Relaxed structures from a DFT study of the reaction O-H* + In(NMe2)3 → O-In(NMe2)2* + HNMe2 (first ligand exchange) on hydroxylated wurtzite ZnO(0001), with 5.6 bridging OH per nm²

They can include metastable forms and reference structures, such as a clean host or a free molecule. Learned potentials proposed many of the starting structures, and made any amorphous part.

A slab (C4H23InN2O54Zn48), relaxed in r2SCAN+rVV10 with the first 54 atoms held:
132
Lattice="11.174 0 0 -5.587 9.677 0 0 0 30" pbc="T T F"
H 0.863 1.576 6
H 6.45 1.576 6
H 0.863 4.802 6
H 6.45 4.802 6
H 0.863 8.027 6
H 6.45 8.027 6
O 0.86 1.577 6.964
O 6.447 1.577 6.964
O 3.672 3.197 6.997
O 9.259 3.197 6.997
O 0.86 4.803 6.964
O 6.447 4.803 6.964
O -1.915 6.423 6.997
O 3.672 6.423 6.997
O 0.86 8.028 6.964
O 6.447 8.029 6.964
O -1.915 9.648 6.997
O 3.672 9.648 6.997
Zn 4.475 1.585 7.592
Zn 10.062 1.585 7.592
Zn 1.898 3.19 7.626
Zn 7.486 3.19 7.626
Zn -1.112 4.81 7.592
Zn 4.475 4.81 7.592
Zn -3.688 6.416 7.626
Zn 1.898 6.416 7.626
Zn -1.112 8.036 7.592
Zn 4.475 8.036 7.592
Zn -3.688 9.642 7.626
Zn 1.898 9.642 7.626
O 4.606 1.587 9.586
O 10.193 1.587 9.586
O 1.752 3.179 9.559
O 7.339 3.179 9.559
O -0.981 4.812 9.586
O 4.606 4.812 9.586
O 1.752 6.405 9.559
O 7.339 6.405 9.559
O -0.981 8.038 9.586
O 4.606 8.038 9.586
O -3.836 9.63 9.559
O 1.752 9.63 9.559
Zn 3.638 3.2 10.166
Zn 9.225 3.2 10.166
Zn -1.949 6.425 10.166
Zn 3.638 6.425 10.166
Zn -1.949 9.651 10.166
Zn 3.638 9.651 10.166
Zn 0.864 1.565 10.272
Zn 6.451 1.565 10.272
Zn 0.864 4.791 10.272
Zn 6.451 4.79 10.272
Zn 0.864 8.016 10.272
Zn 6.451 8.016 10.272
O 3.59 3.158 12.144
O 9.183 3.193 12.106
O 3.574 6.399 12.135
O -1.981 6.455 12.132
O -1.99 9.604 12.146
O 3.589 9.642 12.125
O 0.891 1.593 12.218
O 6.448 1.603 12.242
O 0.909 4.788 12.218
O 6.465 4.835 12.217
O 0.894 8.021 12.249
O 6.443 8.024 12.218
Zn -1.014 4.819 12.632
Zn 4.531 1.543 12.733
Zn 10.154 1.583 12.668
Zn 4.55 4.785 12.68
Zn 4.539 8.015 12.691
Zn -1.005 8.026 12.806
Zn 7.387 3.235 12.885
Zn 7.386 6.439 12.939
Zn -3.825 9.639 12.909
Zn 1.782 9.659 12.909
Zn 1.783 3.19 12.992
Zn 1.773 6.389 12.972
O -1.04 4.798 14.528
O 10.113 1.58 14.586
O 4.539 4.733 14.611
O 4.459 7.994 14.623
O 4.523 1.447 14.695
O -0.924 8.026 14.767
O 7.379 0.089 14.922
O 7.423 3.305 14.883
O 7.401 6.468 14.922
O -3.884 9.629 14.88
O 1.808 3.172 14.994
O 1.781 6.35 14.997
Zn 6.341 1.739 15.344
Zn 3.715 3.124 15.346
Zn -1.844 3.215 15.288
Zn 3.709 6.34 15.314
Zn 3.724 9.657 15.298
Zn -1.873 6.359 15.379
Zn -2.003 9.543 15.365
Zn 6.292 4.86 15.538
Zn 6.234 8.024 15.546
Zn 0.894 8.057 15.531
Zn 0.669 1.568 15.563
Zn 0.58 4.795 15.655
O -0.335 3.122 16.68
O 5.345 3.105 16.663
O 5.315 6.364 16.673
O 5.278 9.617 16.694
O -0.732 5.949 16.925
O -1.903 9.147 17.329
H 7.822 0.514 17.546
H 5.266 3.002 17.615
H -0.506 3.395 17.585
H 5.235 6.322 17.629
H 3.211 7.885 17.624
N 1.139 8.365 17.567
H 5.126 9.665 17.642
H 6.051 0.675 17.679
H 2.102 6.506 17.788
H -2.715 9.316 17.817
C 6.912 0.073 17.985
C 2.253 7.555 18.059
In -0.782 7.519 18.168
H 7.009 0.16 19.078
H 2.357 7.617 19.153
N -1.506 7.501 20.096
H -1.786 5.424 20.15
H -1.162 9.549 20.4
C -1.535 6.25 20.821
C -1.168 8.61 20.961
H -0.58 6.001 21.319
H -0.185 8.507 21.455
H -2.302 6.28 21.61
H -1.912 8.714 21.766

A slab (C4H23InN2O54Zn48), relaxed in r2SCAN+rVV10 with the first 54 atoms held:
132
Lattice="11.174 0 0 -5.587 9.677 0 0 0 30" pbc="T T F"
H 0.863 1.576 6
H 6.45 1.576 6
H 0.863 4.802 6
H 6.45 4.802 6
H 0.863 8.027 6
H 6.45 8.027 6
O 0.86 1.577 6.964
O 6.447 1.577 6.964
O 3.672 3.197 6.997
O 9.259 3.197 6.997
O 0.86 4.803 6.964
O 6.447 4.803 6.964
O -1.915 6.423 6.997
O 3.672 6.423 6.997
O 0.86 8.028 6.964
O 6.447 8.029 6.964
O -1.915 9.648 6.997
O 3.672 9.648 6.997
Zn 4.475 1.585 7.592
Zn 10.062 1.585 7.592
Zn 1.898 3.19 7.626
Zn 7.486 3.19 7.626
Zn -1.112 4.81 7.592
Zn 4.475 4.81 7.592
Zn -3.688 6.416 7.626
Zn 1.898 6.416 7.626
Zn -1.112 8.036 7.592
Zn 4.475 8.036 7.592
Zn -3.688 9.642 7.626
Zn 1.898 9.642 7.626
O 4.606 1.587 9.586
O 10.193 1.587 9.586
O 1.752 3.179 9.559
O 7.339 3.179 9.559
O -0.981 4.812 9.586
O 4.606 4.812 9.586
O 1.752 6.405 9.559
O 7.339 6.405 9.559
O -0.981 8.038 9.586
O 4.606 8.038 9.586
O -3.836 9.63 9.559
O 1.752 9.63 9.559
Zn 3.638 3.2 10.166
Zn 9.225 3.2 10.166
Zn -1.949 6.425 10.166
Zn 3.638 6.425 10.166
Zn -1.949 9.651 10.166
Zn 3.638 9.651 10.166
Zn 0.864 1.565 10.272
Zn 6.451 1.565 10.272
Zn 0.864 4.791 10.272
Zn 6.451 4.79 10.272
Zn 0.864 8.016 10.272
Zn 6.451 8.016 10.272
O 3.601 3.161 12.135
O 9.2 3.221 12.127
O 3.584 6.405 12.14
O -1.987 6.471 12.131
O -1.961 9.602 12.117
O 3.59 9.674 12.146
O 0.872 1.562 12.227
O 6.481 1.601 12.237
O 0.903 4.773 12.237
O 6.449 4.8 12.211
O 6.411 8.011 12.197
O 0.897 8.028 12.254
Zn 4.559 1.541 12.706
Zn 10.139 1.608 12.726
Zn 4.548 4.789 12.712
Zn -1.026 4.851 12.67
Zn 4.523 8.036 12.717
Zn -1.003 8.039 12.832
Zn -3.784 9.591 12.846
Zn 1.803 3.15 12.93
Zn 7.395 3.229 12.917
Zn 1.781 6.399 12.949
Zn 7.355 6.423 12.885
Zn 1.781 9.659 12.945
O 4.555 1.451 14.63
O 4.496 4.732 14.645
O -1.015 4.946 14.587
O 10.134 1.692 14.68
O 4.419 8.052 14.653
O 7.299 6.437 14.835
O -0.93 8.038 14.782
O -3.81 9.509 14.782
O 7.447 3.315 14.913
O 7.377 0.079 14.974
O 1.815 3.055 14.975
O 1.781 6.319 14.976
Zn 3.711 6.372 15.346
Zn -1.992 6.479 15.332
Zn 9.307 0.049 15.353
Zn 0.785 1.395 15.383
Zn 6.34 1.731 15.389
Zn 3.753 3.073 15.361
Zn -1.823 3.345 15.37
Zn 0.744 4.68 15.412
Zn 6.237 8.009 15.526
Zn -1.955 9.609 15.516
Zn 6.273 4.855 15.552
Zn 0.864 8.039 15.572
O 10.952 0.046 16.651
O 5.352 3.044 16.674
O 5.307 6.394 16.672
O -0.49 3.867 16.859
O -1.834 6.335 17.284
O 3.658 0.023 17.384
H -0.183 3.245 17.526
H -1.356 5.504 17.461
H 10.997 0.042 17.612
H 5.166 2.749 17.572
H 5.255 6.363 17.631
N 0.97 8.05 17.581
H 6.697 0.468 17.763
H 1.104 5.956 17.823
H 2.676 6.787 17.828
H 2.686 9.314 17.764
C 1.621 6.866 18.142
C 1.635 9.245 18.099
In -1.182 8.1 18.283
H 1.611 6.888 19.241
H 1.651 9.254 19.198
H -1.626 5.583 19.942
N -1.251 7.615 20.288
C -1.13 6.229 20.67
H -0.083 5.881 20.772
H -0.723 9.536 20.951
C -0.613 8.488 21.245
H 0.467 8.288 21.382
H -1.61 6.055 21.646
H -1.075 8.378 22.239
